Relaxed structures from a DFT study of Ti substituting for Al at the (112)[1-10] symmetric tilt grain boundary in θ-CuAl2

They can include metastable forms and reference structures, such as a clean host or a free molecule. Learned potentials proposed many of the starting structures, and made any amorphous part.

A periodic cell (Al91Cu46Ti), relaxed in r2SCAN with the first 26 atoms held:
138
Lattice="8.4873 4.8752 0 0 9.7504 0 0 0 24.1337" pbc="T T T"
Cu 2.206 10.492 0.028
Al 5.259 6.214 0.235
Cu 5.397 8.657 0.212
Al 5.373 11.349 0.301
Al 1.018 3.475 0.866
Al 1.043 8.431 1.056
Cu 7.33 7.245 1.544
Cu 3.241 7.186 1.645
Cu 7.439 12.091 1.563
Cu 3.236 2.311 1.651
Al 3.938 4.649 1.85
Al 6.684 4.675 1.794
Al 3.839 9.618 1.832
Al 6.823 9.653 1.849
Cu 1.075 7.252 22.241
Cu 5.279 7.357 22.188
Al 4.603 9.841 22.171
Cu 5.276 12.266 22.185
Cu 1.073 2.346 22.286
Al 7.438 8.477 22.813
Al 7.352 13.242 23.09
Al 3.236 3.047 23.456
Al 3.141 7.976 23.458
Al 8.261 5.855 23.911
Al 8.46 10.733 23.936
Cu 2.489 5.522 24.067
Al 1.081 1.111 2.41
Al 1.127 5.884 2.397
Al 5.32 7.281 3.094
Al 5.341 12.118 3.08
Cu 7.448 6.026 3.745
Al 2.416 3.526 3.829
Cu 3.224 5.992 3.82
Al 2.433 8.395 3.825
Al 8.242 8.413 3.79
Cu 3.212 10.887 3.838
Cu 7.483 10.918 3.805
Al 8.247 13.319 3.774
Al 5.345 4.721 4.465
Al 5.337 9.602 4.47
Al 1.083 1.208 5.229
Al 1.109 6.077 5.231
Al 3.98 2.355 5.917
Cu 3.217 4.784 5.909
Cu 7.465 4.826 5.861
Al 3.991 7.228 5.9
Al 6.708 7.257 5.866
Cu 3.214 9.669 5.901
Cu 7.457 9.698 5.872
Al 6.688 12.145 5.877
Al 1.094 8.423 6.531
Al 1.086 3.553 6.553
Al 5.337 4.874 7.287
Al 5.337 9.754 7.311
Al 8.26 6.109 7.95
Al 8.27 11.001 7.916
Cu 3.198 3.594 8.008
Al 2.439 6.045 7.997
Cu 3.222 8.45 7.985
Cu 7.462 8.513 7.957
Al 2.435 10.919 7.995
Cu 7.465 13.362 7.961
Al 5.332 7.205 8.618
Al 5.327 12.11 8.635
Al 1.1 8.656 9.316
Al 1.071 3.689 9.376
Al 6.705 4.941 9.853
Al 6.807 9.905 9.896
Al 3.987 9.682 9.974
Cu 3.185 2.327 10.134
Al 3.81 4.774 10.104
Cu 3.167 7.243 10.13
Cu 7.387 7.327 10.119
Cu 7.403 12.29 10.24
Al 0.999 6.091 10.813
Al 1.09 1.412 11.113
Al 5.355 6.565 11.434
Al 5.212 11.609 11.41
Al 0.246 8.736 11.877
Al 8.324 8.708 11.904
Cu 5.795 9.036 11.857
Cu 6.329 4.127 12.144
Cu 3.067 5.959 12.282
Al 3.269 8.403 12.311
Al 3.042 3.3 12.375
Ti 7.441 11.139 12.888
Al 7.42 6.168 13.25
Cu 1.027 2.514 13.638
Cu 1.245 7.458 13.653
Cu 5.263 7.452 13.733
Cu 5.168 12.389 13.733
Al 1.434 4.993 13.753
Al 4.604 5.041 13.915
Al 1.891 9.984 13.879
Al 4.664 9.999 13.86
Al 7.355 8.795 14.457
Al 7.412 13.454 14.486
Al 3.124 2.527 15.152
Al 3.201 7.365 15.189
Al 0.254 1.319 15.84
Cu 1.023 3.732 15.842
Al 0.262 6.251 15.793
Cu 1.075 8.639 15.831
Al 6.086 11.148 15.84
Cu 5.254 3.774 15.918
Al 6.05 6.239 15.906
Cu 5.27 8.651 15.889
Al 3.131 5.038 16.541
Al 3.167 9.929 16.544
Al 7.391 8.555 17.27
Al 7.402 13.462 17.279
Al 1.79 2.499 17.924
Cu 1.012 4.947 17.911
Al 1.784 7.377 17.924
Cu 1.03 9.814 17.928
Cu 5.259 4.959 17.987
Al 4.497 7.407 17.963
Cu 5.284 9.854 17.964
Al 4.49 12.275 17.968
Al 7.392 6.217 18.583
Al 7.396 11.098 18.577
Al 3.134 4.864 19.369
Al 3.148 9.743 19.361
Cu 1.012 1.257 20.012
Al 0.206 3.635 19.978
Cu 1.009 6.13 20.003
Al 0.222 8.516 19.992
Al 6.042 3.695 20.055
Cu 5.265 6.168 20.052
Al 6.036 8.581 20.064
Cu 5.268 11.027 20.064
Al 3.132 2.517 20.69
Al 3.135 7.406 20.684
Al 7.388 5.938 21.378
Al 7.402 10.921 21.395
Al 1.729 4.753 21.903
Al 1.761 9.663 21.92
Al 4.537 4.933 22.075

A periodic cell (Al91Cu46Ti), relaxed in r2SCAN with the first 26 atoms held:
138
Lattice="8.4873 4.8752 0 0 9.7504 0 0 0 24.1337" pbc="T T T"
Cu 2.206 10.492 0.028
Al 5.259 6.214 0.235
Cu 5.397 8.657 0.212
Al 5.373 11.349 0.301
Al 1.018 3.475 0.866
Al 1.043 8.431 1.056
Cu 7.33 7.245 1.544
Cu 3.241 7.186 1.645
Cu 7.439 12.091 1.563
Cu 3.236 2.311 1.651
Al 3.938 4.649 1.85
Al 6.684 4.675 1.794
Al 3.839 9.618 1.832
Al 6.823 9.653 1.849
Cu 1.075 7.252 22.241
Cu 5.279 7.357 22.188
Al 4.603 9.841 22.171
Cu 5.276 12.266 22.185
Cu 1.073 2.346 22.286
Al 7.438 8.477 22.813
Al 7.352 13.242 23.09
Al 3.236 3.047 23.456
Al 3.141 7.976 23.458
Al 8.261 5.855 23.911
Al 8.46 10.733 23.936
Cu 2.489 5.522 24.067
Al 1.087 1.112 2.413
Al 1.127 5.883 2.399
Al 5.322 7.281 3.095
Al 5.347 12.114 3.081
Al 2.423 3.52 3.828
Cu 3.228 5.992 3.821
Cu 7.452 6.028 3.751
Al 2.443 8.393 3.831
Al 8.249 8.418 3.792
Cu 3.223 10.88 3.839
Cu 7.492 10.912 3.804
Al 8.254 13.312 3.773
Al 5.348 4.721 4.466
Al 5.357 9.598 4.475
Al 1.101 1.205 5.227
Al 1.114 6.073 5.239
Al 4.01 2.353 5.903
Cu 3.229 4.78 5.909
Cu 7.476 4.822 5.853
Al 3.998 7.221 5.908
Al 6.714 7.26 5.882
Cu 3.234 9.665 5.905
Cu 7.477 9.695 5.89
Al 6.718 12.137 5.881
Al 1.109 3.542 6.545
Al 1.103 8.422 6.54
Al 5.361 4.87 7.299
Al 5.352 9.746 7.311
Al 8.279 6.113 7.926
Cu 3.249 3.582 8.009
Al 2.465 6.022 8.008
Cu 3.22 8.445 7.981
Cu 7.488 8.481 7.979
Al 2.455 10.923 7.988
Al 8.286 10.995 7.964
Cu 7.483 13.39 7.961
Al 5.361 7.212 8.628
Al 5.364 12.089 8.632
Al 1.118 3.684 9.336
Al 1.112 8.664 9.347
Al 6.809 4.996 9.913
Al 6.761 9.837 9.871
Al 3.9 9.666 10.006
Cu 3.208 2.329 10.136
Al 3.982 4.746 10.08
Cu 3.229 7.222 10.111
Cu 7.428 7.38 10.236
Cu 7.405 12.237 10.183
Al 1.038 6.162 10.775
Al 1.138 1.329 10.997
Al 5.312 6.692 11.398
Al 5.252 11.456 11.43
Al 0.138 3.883 11.902
Al 0.112 8.769 11.874
Cu 6.123 4.022 11.97
Cu 6.169 9.057 12.112
Cu 3.088 5.955 12.248
Al 3.096 8.405 12.282
Al 3.195 3.31 12.376
Ti 7.504 6.269 12.941
Al 7.466 11.136 13.029
Cu 1.131 7.371 13.616
Cu 1.157 2.628 13.698
Cu 5.159 7.504 13.721
Cu 5.255 12.297 13.74
Al 4.779 5.053 13.808
Al 1.658 9.972 13.792
Al 4.466 9.98 13.894
Al 1.793 5.016 13.989
Al 7.388 13.619 14.402
Al 7.367 8.68 14.477
Al 3.174 2.533 15.172
Al 3.134 7.372 15.166
Al 0.228 1.364 15.792
Al 0.222 6.218 15.847
Al 6.058 6.276 15.823
Cu 1.017 8.605 15.807
Cu 1.02 3.754 15.901
Cu 5.265 3.77 15.879
Cu 5.224 8.667 15.892
Al 6.04 11.103 15.874
Al 3.109 9.919 16.526
Al 3.155 5.056 16.56
Al 7.386 13.421 17.248
Al 7.363 8.6 17.289
Al 1.783 2.495 17.937
Cu 5.277 4.971 17.946
Al 1.771 7.38 17.923
Cu 0.995 9.82 17.891
Cu 1.019 4.947 17.955
Al 4.485 7.402 17.957
Cu 5.242 9.849 17.981
Al 4.49 12.283 17.952
Al 7.385 6.225 18.563
Al 7.379 11.093 18.591
Al 3.116 9.742 19.348
Al 3.147 4.868 19.373
Cu 1 1.251 20.004
Al 0.2 3.632 19.993
Al 6.04 3.695 20.043
Cu 1.005 6.138 20.017
Cu 5.266 6.165 20.039
Al 0.212 8.52 19.986
Al 6.023 8.583 20.06
Cu 5.254 11.03 20.066
Al 3.127 2.517 20.688
Al 3.133 7.406 20.68
Al 7.385 5.932 21.371
Al 7.393 10.928 21.401
Al 1.727 4.754 21.91
Al 1.761 9.661 21.913
Al 4.542 4.93 22.068

A periodic cell (Al91Cu46Ti), relaxed in r2SCAN with the first 26 atoms held:
138
Lattice="8.4873 4.8752 0 0 9.7504 0 0 0 24.1337" pbc="T T T"
Cu 2.206 10.492 0.028
Al 5.259 6.214 0.235
Cu 5.397 8.657 0.212
Al 5.373 11.349 0.301
Al 1.018 3.475 0.866
Al 1.043 8.431 1.056
Cu 7.33 7.245 1.544
Cu 3.241 7.186 1.645
Cu 7.439 12.091 1.563
Cu 3.236 2.311 1.651
Al 3.938 4.649 1.85
Al 6.684 4.675 1.794
Al 3.839 9.618 1.832
Al 6.823 9.653 1.849
Cu 1.075 7.252 22.241
Cu 5.279 7.357 22.188
Al 4.603 9.841 22.171
Cu 5.276 12.266 22.185
Cu 1.073 2.346 22.286
Al 7.438 8.477 22.813
Al 7.352 13.242 23.09
Al 3.236 3.047 23.456
Al 3.141 7.976 23.458
Al 8.261 5.855 23.911
Al 8.46 10.733 23.936
Cu 2.489 5.522 24.067
Al 1.098 1.103 2.405
Al 1.143 5.881 2.406
Al 5.33 7.289 3.084
Al 5.361 12.131 3.072
Cu 7.466 6.04 3.736
Al 2.442 3.534 3.839
Cu 3.242 6 3.819
Al 2.452 8.403 3.837
Al 8.268 8.427 3.779
Cu 3.251 10.899 3.824
Cu 7.519 10.932 3.801
Al 8.275 13.331 3.769
Al 5.398 9.616 4.445
Al 5.368 4.739 4.458
Al 1.126 1.2 5.19
Al 1.147 6.154 5.266
Cu 7.498 4.83 5.829
Al 4.033 2.381 5.893
Cu 3.253 4.817 5.922
Al 4.057 7.239 5.884
Al 6.763 7.276 5.861
Cu 3.295 9.672 5.864
Cu 7.522 9.728 5.873
Al 6.735 12.168 5.884
Al 1.15 3.552 6.53
Al 1.156 8.499 6.661
Al 5.39 4.888 7.298
Al 5.414 9.771 7.282
Al 8.36 6.121 7.88
Cu 7.563 8.524 7.941
Al 2.529 10.929 7.908
Cu 3.246 3.621 8.022
Al 2.497 6.106 8.004
Cu 3.332 8.472 7.954
Al 8.328 11.084 7.956
Cu 7.508 13.425 7.963
Al 5.44 7.238 8.592
Al 5.368 12.132 8.615
Al 1.127 3.855 9.371
Ti 1.235 9.067 9.535
Al 6.787 9.922 9.834
Al 6.901 5.038 9.901
Al 4.033 9.691 9.973
Cu 3.128 2.307 10.111
Al 4 4.763 10.102
Cu 3.296 7.239 10.081
Cu 7.471 7.454 10.147
Cu 7.391 12.325 10.206
Al 1.061 6.325 10.789
Al 1.058 1.517 11.255
Al 5.386 6.761 11.35
Al 5.226 11.634 11.373
Al 0.034 8.809 11.94
Al 8.465 8.882 11.87
Cu 6.007 4.257 12.038
Cu 5.91 9.19 11.972
Al 2.916 8.456 12.181
Cu 3.139 5.982 12.264
Al 3.09 3.308 12.366
Al 7.366 11.164 13.004
Al 7.326 6.213 13.247
Cu 0.965 2.571 13.625
Cu 1.025 7.409 13.672
Cu 5.143 7.473 13.676
Cu 5.169 12.344 13.729
Al 1.621 5.02 13.898
Al 1.711 9.974 13.942
Al 4.428 9.982 13.854
Al 4.533 5.037 13.991
Al 7.277 8.764 14.453
Al 7.311 13.522 14.499
Al 3.078 2.524 15.148
Al 3.084 7.349 15.147
Al 0.169 1.328 15.894
Cu 0.947 3.717 15.856
Cu 5.212 3.737 15.93
Al 0.169 6.201 15.863
Al 5.986 6.251 15.91
Cu 0.957 8.597 15.854
Cu 5.173 8.643 15.857
Al 5.98 11.094 15.864
Al 3.081 5.033 16.547
Al 3.074 9.915 16.533
Al 7.315 8.546 17.275
Al 7.335 13.406 17.317
Al 1.742 2.479 17.937
Cu 0.969 4.916 17.936
Al 1.73 7.352 17.939
Cu 0.97 9.791 17.938
Cu 5.215 4.952 17.98
Al 4.435 7.39 17.97
Cu 5.209 9.825 17.965
Al 4.441 12.257 17.984
Al 7.35 6.203 18.599
Al 7.348 11.06 18.601
Al 3.104 4.858 19.376
Al 3.1 9.735 19.364
Cu 0.981 1.244 20.023
Al 0.176 3.617 20
Cu 0.979 6.116 20.017
Al 0.195 8.502 20.018
Al 6.017 3.684 20.052
Cu 5.235 6.155 20.056
Al 6.002 8.568 20.054
Cu 5.237 11.012 20.067
Al 3.116 2.506 20.692
Al 3.115 7.393 20.684
Al 7.366 5.936 21.387
Al 7.379 10.93 21.405
Al 1.718 4.749 21.91
Al 1.759 9.658 21.921
Al 4.535 4.93 22.083

A periodic cell (Al91Cu46Ti), relaxed in r2SCAN with the first 26 atoms held:
138
Lattice="8.4873 4.8752 0 0 9.7504 0 0 0 24.1337" pbc="T T T"
Cu 2.206 10.492 0.028
Al 5.259 6.214 0.235
Cu 5.397 8.657 0.212
Al 5.373 11.349 0.301
Al 1.018 3.475 0.866
Al 1.043 8.431 1.056
Cu 7.33 7.245 1.544
Cu 3.241 7.186 1.645
Cu 7.439 12.091 1.563
Cu 3.236 2.311 1.651
Al 3.938 4.649 1.85
Al 6.684 4.675 1.794
Al 3.839 9.618 1.832
Al 6.823 9.653 1.849
Cu 1.075 7.252 22.241
Cu 5.279 7.357 22.188
Al 4.603 9.841 22.171
Cu 5.276 12.266 22.185
Cu 1.073 2.346 22.286
Al 7.438 8.477 22.813
Al 7.352 13.242 23.09
Al 3.236 3.047 23.456
Al 3.141 7.976 23.458
Al 8.261 5.855 23.911
Al 8.46 10.733 23.936
Cu 2.489 5.522 24.067
Al 1.088 1.111 2.405
Al 1.132 5.882 2.392
Al 5.323 7.295 3.083
Al 5.346 12.125 3.074
Cu 7.455 6.038 3.739
Al 2.422 3.535 3.826
Cu 3.233 6.004 3.814
Al 2.442 8.406 3.828
Al 8.254 8.425 3.778
Cu 3.223 10.896 3.834
Cu 7.492 10.93 3.793
Al 8.26 13.324 3.764
Al 5.353 4.73 4.455
Al 5.351 9.614 4.46
Al 1.098 1.219 5.216
Al 1.116 6.095 5.217
Cu 7.478 4.841 5.837
Al 4.004 2.376 5.9
Cu 3.228 4.809 5.902
Al 3.997 7.25 5.898
Al 6.713 7.274 5.851
Cu 3.233 9.692 5.901
Cu 7.473 9.71 5.854
Al 6.71 12.157 5.863
Al 1.105 3.567 6.523
Al 1.107 8.437 6.521
Al 5.359 4.896 7.269
Al 5.356 9.781 7.295
Al 8.268 6.12 7.925
Cu 7.488 8.512 7.926
Al 8.284 11.011 7.908
Cu 7.485 13.385 7.935
Cu 3.22 3.623 7.991
Al 2.45 6.071 7.988
Cu 3.229 8.488 7.985
Al 2.445 10.954 7.979
Al 5.35 7.23 8.593
Al 5.358 12.134 8.614
Al 1.082 3.704 9.345
Al 1.103 8.685 9.315
Al 6.694 4.954 9.823
Al 6.759 9.882 9.815
Al 3.957 9.713 10.004
Cu 3.222 2.374 10.096
Al 3.858 4.801 10.094
Cu 3.201 7.266 10.104
Cu 7.415 7.348 10.122
Cu 7.425 12.281 10.23
Al 1.062 6.152 10.779
Al 1.165 1.397 11.014
Al 5.336 6.641 11.365
Al 5.247 11.617 11.37
Al 0.221 8.815 11.84
Al 8.429 8.741 11.873
Cu 5.925 9.099 11.933
Cu 6.278 4.183 12.093
Cu 3.09 6.019 12.327
Al 3.181 8.45 12.266
Al 3.119 3.301 12.352
Al 7.463 11.169 12.899
Al 7.422 6.266 13.13
Cu 1.09 2.528 13.597
Cu 1.142 7.429 13.598
Cu 5.152 7.44 13.678
Cu 5.26 12.337 13.699
Al 1.537 4.979 13.834
Al 4.623 5.008 13.913
Al 1.831 9.97 13.874
Al 4.593 9.973 13.888
Al 7.397 13.563 14.436
Ti 7.346 8.824 14.453
Al 3.178 2.506 15.119
Al 3.113 7.325 15.152
Al 0.226 1.387 15.795
Cu 0.988 8.597 15.795
Cu 1.08 3.719 15.873
Cu 5.31 3.732 15.887
Al 0.225 6.16 15.858
Al 6.035 6.303 15.859
Cu 5.17 8.631 15.905
Al 6.064 11.048 15.893
Al 3.155 5.006 16.536
Al 3.112 9.898 16.536
Al 7.373 8.572 17.248
Al 7.393 13.383 17.289
Al 1.81 2.472 17.938
Cu 5.276 4.956 17.945
Al 1.737 7.355 17.925
Cu 0.99 9.811 17.886
Cu 1.038 4.91 17.957
Al 4.447 7.38 17.97
Cu 5.233 9.82 18
Al 4.512 12.255 17.966
Al 7.382 6.239 18.575
Al 7.383 11.041 18.626
Al 3.152 4.866 19.379
Al 3.111 9.742 19.365
Cu 1.001 1.237 20.01
Al 0.199 3.616 19.98
Al 6.034 3.685 20.046
Cu 1.011 6.122 20.024
Cu 5.262 6.15 20.048
Al 0.217 8.505 19.99
Al 6.028 8.566 20.058
Cu 5.25 11.019 20.078
Al 3.124 2.506 20.69
Al 3.133 7.395 20.685
Al 7.385 5.943 21.367
Al 7.394 10.923 21.403
Al 1.721 4.746 21.913
Al 1.757 9.658 21.919
Al 4.537 4.929 22.073

A periodic cell (Al91Cu46Ti), relaxed in r2SCAN with the first 26 atoms held:
138
Lattice="8.4873 4.8752 0 0 9.7504 0 0 0 24.1337" pbc="T T T"
Cu 2.206 10.492 0.028
Al 5.259 6.214 0.235
Cu 5.397 8.657 0.212
Al 5.373 11.349 0.301
Al 1.018 3.475 0.866
Al 1.043 8.431 1.056
Cu 7.33 7.245 1.544
Cu 3.241 7.186 1.645
Cu 7.439 12.091 1.563
Cu 3.236 2.311 1.651
Al 3.938 4.649 1.85
Al 6.684 4.675 1.794
Al 3.839 9.618 1.832
Al 6.823 9.653 1.849
Cu 1.075 7.252 22.241
Cu 5.279 7.357 22.188
Al 4.603 9.841 22.171
Cu 5.276 12.266 22.185
Cu 1.073 2.346 22.286
Al 7.438 8.477 22.813
Al 7.352 13.242 23.09
Al 3.236 3.047 23.456
Al 3.141 7.976 23.458
Al 8.261 5.855 23.911
Al 8.46 10.733 23.936
Cu 2.489 5.522 24.067
Al 1.086 1.11 2.406
Al 1.13 5.882 2.391
Al 5.321 7.289 3.087
Al 5.344 12.126 3.072
Cu 7.451 6.04 3.738
Al 2.422 3.533 3.827
Cu 3.227 6.002 3.816
Al 2.435 8.404 3.824
Al 8.254 8.424 3.781
Cu 3.22 10.894 3.833
Cu 7.49 10.926 3.795
Al 8.254 13.325 3.763
Al 5.345 4.734 4.455
Al 5.347 9.609 4.462
Al 1.092 1.225 5.213
Al 1.113 6.088 5.223
Cu 7.469 4.84 5.832
Al 3.992 2.375 5.905
Cu 3.225 4.804 5.909
Al 3.993 7.243 5.897
Al 6.709 7.276 5.854
Cu 3.221 9.687 5.896
Cu 7.468 9.714 5.859
Al 6.699 12.157 5.856
Al 1.098 3.565 6.537
Al 1.096 8.439 6.515
Al 5.353 4.905 7.276
Al 5.343 9.769 7.289
Al 8.267 6.128 7.905
Cu 7.478 8.511 7.937
Al 8.267 11.01 7.926
Cu 7.478 13.392 7.922
Cu 3.225 3.626 8.011
Al 2.44 6.061 7.996
Cu 3.204 8.474 7.972
Al 2.433 10.95 7.971
Al 5.345 7.245 8.601
Al 5.34 12.117 8.597
Al 1.079 8.678 9.333
Al 1.081 3.716 9.35
Al 6.708 4.988 9.805
Al 6.727 9.864 9.826
Al 3.929 9.703 9.977
Cu 3.179 2.358 10.101
Al 3.875 4.79 10.129
Cu 3.199 7.264 10.099
Cu 7.422 7.366 10.165
Cu 7.392 12.271 10.166
Al 1.046 6.168 10.792
Al 1.138 1.388 11.063
Al 5.325 6.726 11.351
Al 5.216 11.563 11.369
Al 0.093 8.767 11.872
Al 8.468 8.803 11.865
Cu 6.128 4.129 11.976
Cu 5.949 9.178 12.016
Cu 3.113 6.019 12.314
Al 3.183 8.457 12.261
Al 3.089 3.285 12.355
Al 7.421 11.19 12.983
Al 7.406 6.2 13.071
Cu 1.014 2.561 13.604
Cu 1.177 7.374 13.578
Cu 5.218 7.473 13.681
Cu 5.176 12.316 13.694
Al 1.668 9.937 13.814
Al 1.666 4.973 13.899
Al 4.698 5.007 13.875
Al 4.461 9.99 13.934
Al 7.341 8.733 14.419
Ti 7.414 13.588 14.484
Al 3.086 2.506 15.122
Al 3.188 7.329 15.134
Al 0.226 1.263 15.844
Cu 0.946 3.705 15.842
Al 0.241 6.277 15.809
Cu 1.125 8.595 15.849
Al 6.059 11.168 15.843
Cu 5.193 3.742 15.919
Al 6.054 6.173 15.879
Cu 5.292 8.63 15.859
Al 3.112 5.015 16.532
Al 3.154 9.9 16.539
Al 7.368 8.515 17.29
Al 7.389 13.435 17.271
Al 1.751 2.475 17.928
Cu 0.991 4.936 17.903
Al 1.814 7.35 17.938
Cu 1.036 9.787 17.942
Cu 5.273 9.84 17.945
Cu 5.233 4.941 17.992
Al 4.52 7.384 17.962
Al 4.452 12.254 17.972
Al 7.383 6.172 18.619
Al 7.384 11.102 18.594
Al 3.118 4.865 19.375
Al 3.151 9.743 19.372
Cu 1.015 1.247 20.025
Al 0.203 3.622 19.983
Al 6.04 3.682 20.044
Cu 1.004 6.114 20.012
Al 0.215 8.501 19.986
Cu 5.253 6.157 20.062
Al 6.023 8.57 20.058
Cu 5.261 11.012 20.067
Al 3.131 2.508 20.69
Al 3.128 7.393 20.684
Al 7.385 5.931 21.38
Al 7.396 10.929 21.393
Al 1.727 4.749 21.908
Al 1.752 9.655 21.925
Al 4.542 4.928 22.082

A periodic cell (Al91Cu46Ti), relaxed in r2SCAN with the first 26 atoms held:
138
Lattice="8.4873 4.8752 0 0 9.7504 0 0 0 24.1337" pbc="T T T"
Cu 2.206 10.492 0.028
Al 5.259 6.214 0.235
Cu 5.397 8.657 0.212
Al 5.373 11.349 0.301
Al 1.018 3.475 0.866
Al 1.043 8.431 1.056
Cu 7.33 7.245 1.544
Cu 3.241 7.186 1.645
Cu 7.439 12.091 1.563
Cu 3.236 2.311 1.651
Al 3.938 4.649 1.85
Al 6.684 4.675 1.794
Al 3.839 9.618 1.832
Al 6.823 9.653 1.849
Cu 1.075 7.252 22.241
Cu 5.279 7.357 22.188
Al 4.603 9.841 22.171
Cu 5.276 12.266 22.185
Cu 1.073 2.346 22.286
Al 7.438 8.477 22.813
Al 7.352 13.242 23.09
Al 3.236 3.047 23.456
Al 3.141 7.976 23.458
Al 8.261 5.855 23.911
Al 8.46 10.733 23.936
Cu 2.489 5.522 24.067
Al 1.09 1.111 2.411
Al 1.132 5.883 2.398
Al 5.323 7.29 3.093
Al 5.345 12.125 3.079
Cu 7.454 6.037 3.743
Al 2.427 3.532 3.83
Cu 3.231 5.998 3.82
Al 2.443 8.403 3.832
Al 8.255 8.424 3.784
Cu 3.224 10.892 3.838
Cu 7.491 10.926 3.799
Al 8.257 13.324 3.77
Al 5.351 4.729 4.466
Al 5.354 9.61 4.47
Al 1.097 1.223 5.223
Al 1.12 6.088 5.23
Cu 7.476 4.84 5.845
Al 4.002 2.374 5.913
Cu 3.231 4.801 5.919
Al 3.99 7.243 5.903
Al 6.71 7.273 5.863
Cu 3.231 9.69 5.911
Cu 7.475 9.711 5.866
Al 6.708 12.157 5.872
Al 1.106 3.563 6.541
Al 1.109 8.434 6.525
Al 5.362 4.9 7.294
Al 5.353 9.772 7.307
Al 8.275 6.128 7.928
Cu 7.481 8.515 7.945
Al 8.286 11.011 7.931
Cu 7.489 13.394 7.945
Cu 3.234 3.614 8.022
Al 2.462 6.055 8.01
Cu 3.231 8.471 7.994
Al 2.455 10.942 7.999
Al 5.359 7.228 8.617
Al 5.362 12.122 8.618
Al 1.089 3.7 9.343
Al 1.107 8.676 9.314
Al 6.756 9.874 9.848
Al 6.741 4.969 9.86
Al 3.95 9.692 10.034
Cu 3.201 2.344 10.138
Cu 3.217 7.249 10.122
Al 3.877 4.748 10.161
Cu 7.411 7.372 10.154
Cu 7.432 12.277 10.2
Al 1.056 6.144 10.766
Al 1.102 1.386 11.005
Al 5.349 6.654 11.396
Al 5.272 11.62 11.368
Al 0.245 8.763 11.853
Al 8.485 8.769 11.881
Cu 5.945 9.143 12.019
Cu 6.301 4.142 12.108
Cu 3.094 5.946 12.286
Al 3.218 8.377 12.301
Al 3.105 3.18 12.434
Al 7.473 11.163 12.906
Al 7.423 6.186 13.135
Cu 0.992 2.524 13.621
Cu 1.18 7.336 13.618
Cu 5.207 7.413 13.722
Cu 5.292 12.295 13.71
Al 4.586 4.934 13.947
Al 1.818 9.961 13.86
Al 4.497 9.98 13.931
Al 1.74 4.896 13.972
Al 7.31 8.755 14.453
Al 7.426 13.501 14.473
Al 3.16 7.271 15.199
Ti 3.135 2.396 15.254
Al 0.278 1.289 15.817
Al 0.192 6.179 15.829
Cu 1.031 8.543 15.81
Cu 0.904 3.712 15.881
Cu 5.337 3.744 15.921
Al 6.079 6.204 15.891
Cu 5.252 8.582 15.892
Al 6.003 11.084 15.891
Al 3.134 4.922 16.55
Al 3.131 9.775 16.561
Al 7.344 8.535 17.303
Al 7.406 13.402 17.293
Al 1.791 2.476 17.898
Cu 0.986 4.926 17.945
Al 1.768 7.329 17.929
Cu 1.004 9.754 17.924
Al 4.467 12.263 17.936
Cu 5.277 4.95 17.99
Al 4.489 7.36 17.974
Cu 5.256 9.792 17.994
Al 7.396 6.182 18.601
Al 7.365 11.058 18.613
Al 3.134 4.88 19.375
Al 3.127 9.695 19.372
Cu 1.024 1.238 19.994
Al 0.213 3.609 19.986
Al 6.032 3.677 20.049
Cu 0.993 6.111 20.028
Al 0.209 8.49 20.008
Cu 5.271 6.149 20.07
Al 6.039 8.563 20.074
Cu 5.239 11.018 20.055
Al 3.126 2.512 20.678
Al 3.13 7.379 20.688
Al 7.402 5.928 21.376
Al 7.38 10.924 21.405
Al 1.722 4.747 21.916
Al 1.757 9.66 21.919
Al 4.543 4.924 22.081
